Relaxed structures: Sc2Ir3Sn2

In Sc2Ir3Sn2, every Sn atom was replaced by In or Pb. Each began in the structure of Sc2Ir3Sn2, and the atoms and the lattice relaxed within its symmetry.

Sc2Ir3Sn2 (R3m), relaxed in PBEsol (VASP):
{"group": "R3m", "cell": {"a": 4.49, "c": 21.745}, "sites": [["Ir", "3a", 0, 0, 0.1245], ["Ir", "3a", 0, 0, 0.6172], ["Ir", "3a", 0, 0, 0.8721], ["Sc", "3a", 0, 0, 0.0007], ["Sc", "3a", 0, 0, 0.4897], ["Sn", "3a", 0, 0, 0.252], ["Sn", "3a", 0, 0, 0.7429]]}

Sc2Ir3Sn2 (R3m), relaxed in HSE06 (our DFT code):
{"group": "R3m", "cell": {"a": 4.498, "c": 21.813}, "sites": [["Ir", "3a", 0, 0, 0.1279], ["Ir", "3a", 0, 0, 0.3831], ["Ir", "3a", 0, 0, 0.8751], ["Sc", "3a", 0, 0, 0.5104], ["Sc", "3a", 0, 0, 0.9991], ["Sn", "3a", 0, 0, 0.2571], ["Sn", "3a", 0, 0, 0.7481]]}

Sc2Ir3In2 (R3m), relaxed in PBEsol (VASP):
{"group": "R3m", "cell": {"a": 4.524, "c": 21.534}, "sites": [["In", "3a", 0, 0, 0.2574], ["In", "3a", 0, 0, 0.746], ["Ir", "3a", 0, 0, 0.1283], ["Ir", "3a", 0, 0, 0.3836], ["Ir", "3a", 0, 0, 0.8744], ["Sc", "3a", 0, 0, 0.5115], ["Sc", "3a", 0, 0, 0.9995]]}

Sc2Ir3In2 (R3m), relaxed in HSE06 (our DFT code):
{"group": "R3m", "cell": {"a": 4.548, "c": 21.567}, "sites": [["In", "3a", 0, 0, 0.2544], ["In", "3a", 0, 0, 0.7426], ["Ir", "3a", 0, 0, 0.1258], ["Ir", "3a", 0, 0, 0.6161], ["Ir", "3a", 0, 0, 0.8714], ["Sc", "3a", 0, 0, 0.0007], ["Sc", "3a", 0, 0, 0.4883]]}

Sc2Ir3Pb2 (R3m), relaxed in PBEsol (VASP):
{"group": "R3m", "cell": {"a": 4.562, "c": 22.001}, "sites": [["Ir", "3a", 0, 0, 0.1249], ["Ir", "3a", 0, 0, 0.6162], ["Ir", "3a", 0, 0, 0.872], ["Pb", "3a", 0, 0, 0.2534], ["Pb", "3a", 0, 0, 0.7424], ["Sc", "3a", 0, 0, 0.4904], ["Sc", "3a", 0, 0, 0.9999]]}

Sc2Ir3Pb2 (R3m), relaxed in HSE06 (our DFT code):
{"group": "R3m", "cell": {"a": 4.567, "c": 22.076}, "sites": [["Ir", "3a", 0, 0, 0.1279], ["Ir", "3a", 0, 0, 0.3839], ["Ir", "3a", 0, 0, 0.8749], ["Pb", "3a", 0, 0, 0.2576], ["Pb", "3a", 0, 0, 0.7469], ["Sc", "3a", 0, 0, 0.5096], ["Sc", "3a", 0, 0, 0.9999]]}

Sc2Ir3Pb2 (R3m), held on the lattice of Sc2Ir3Sn2, relaxed in r2SCAN (our DFT code):
{"group": "R3m", "cell": {"a": 4.509, "c": 21.887}, "sites": [["Ir", "3a", 0, 0, 0.1282], ["Ir", "3a", 0, 0, 0.3833], ["Ir", "3a", 0, 0, 0.8753], ["Pb", "3a", 0, 0, 0.258], ["Pb", "3a", 0, 0, 0.7463], ["Sc", "3a", 0, 0, 0.51], ["Sc", "3a", 0, 0, 0.9997]]}

Sc2Ir3Pb2 (R3m), held on the lattice of Sc2Ir3Sn2, relaxed in PBEsol (VASP):
{"group": "R3m", "cell": {"a": 4.49, "c": 21.745}, "sites": [["Ir", "3a", 0, 0, 0.125], ["Ir", "3a", 0, 0, 0.6163], ["Ir", "3a", 0, 0, 0.8718], ["Pb", "3a", 0, 0, 0.2542], ["Pb", "3a", 0, 0, 0.7418], ["Sc", "3a", 0, 0, 0.0004], ["Sc", "3a", 0, 0, 0.4897]]}

Sc2Ir3Pb2 (R3m), held on the lattice of Sc2Ir3Sn2, relaxed in HSE06 (our DFT code):
{"group": "R3m", "cell": {"a": 4.498, "c": 21.815}, "sites": [["Ir", "3a", 0, 0, 0.1252], ["Ir", "3a", 0, 0, 0.6162], ["Ir", "3a", 0, 0, 0.8719], ["Pb", "3a", 0, 0, 0.2538], ["Pb", "3a", 0, 0, 0.7419], ["Sc", "3a", 0, 0, 0.0006], ["Sc", "3a", 0, 0, 0.4897]]}
